Relaxed point defects in Sc5TaN6 (C2/m)

Each is one defect in a periodic cell, named by the atoms that it adds and removes. Nearby atoms may have rearranged, and its site needn't be the most stable one. Unless it was free, the lattice is the bulk crystal's, which may come from another functional.

One interstitial He atom (HeN30Sc25Ta5), relaxed in r2SCAN with the lattice free:
61
Lattice="7.3026 0.0014 -5.1659 0.0007 -9.4853 0.0035 -13.6946 -23.7123 0.004" pbc="T T T"
Sc -6.384 -26.871 -5.157
Sc -6.391 -23.714 -5.156
Sc -3.638 -22.122 -5.153
Sc -0.891 -20.57 -5.161
Sc 1.85 -12.628 -5.158
Sc 4.582 -11.089 -5.161
Sc 1.852 -9.493 -5.164
Sc 4.576 -4.744 -5.15
Sc -6.372 -30.052 -5.146
Sc -3.641 -18.978 -5.149
Sc 1.853 -15.826 -5.149
Sc 4.58 -7.895 -5.15
He -1.807 -15.825 -4.52
N -8.172 -29.993 -3.829
N -8.172 -26.928 -3.836
N -5.435 -25.251 -3.837
N -2.825 -23.661 -3.804
N -5.436 -22.181 -3.831
N -2.696 -20.51 -3.826
N -5.517 -18.978 -3.835
N -2.726 -17.515 -3.794
N 0.12 -15.755 -3.798
N 0.045 -12.702 -3.839
N 2.781 -11.02 -3.842
N -0.04 -9.49 -3.843
N 2.783 -7.955 -3.835
N 2.706 -4.744 -3.833
N 5.439 -0.004 -3.848
Sc -10.016 -30.039 -2.569
Sc -10.021 -26.877 -2.58
Sc -7.29 -25.299 -2.583
Ta -10.014 -23.727 -2.596
Sc -7.286 -22.13 -2.58
Sc -4.557 -20.556 -2.571
Ta -7.285 -18.983 -2.587
Sc -4.553 -17.399 -2.574
Ta -4.549 -14.215 -2.58
Sc -1.813 -12.655 -2.573
Sc 0.924 -11.068 -2.584
Ta -1.83 -9.499 -2.569
Sc 0.94 -7.91 -2.575
Ta 0.95 -4.759 -2.582
Sc -1.808 -15.813 -2.501
N -9.145 -25.237 -1.4
N -11.802 -23.721 -1.315
N -9.132 -22.184 -1.312
N -6.396 -20.51 -1.317
N -9.053 -18.976 -1.307
N -6.403 -17.446 -1.313
N -3.656 -15.766 -1.312
N -6.324 -14.227 -1.313
N -3.664 -12.699 -1.317
N -0.927 -11.026 -1.321
N -3.58 -9.496 -1.315
N -0.925 -7.955 -1.318
N 1.823 -6.279 -1.315
N -0.841 -4.754 -1.316
N 1.814 -3.206 -1.314
Sc -11.012 -25.302 -0.027
Sc -8.145 -23.667 -0.028
Sc -8.168 -17.454 -0.017
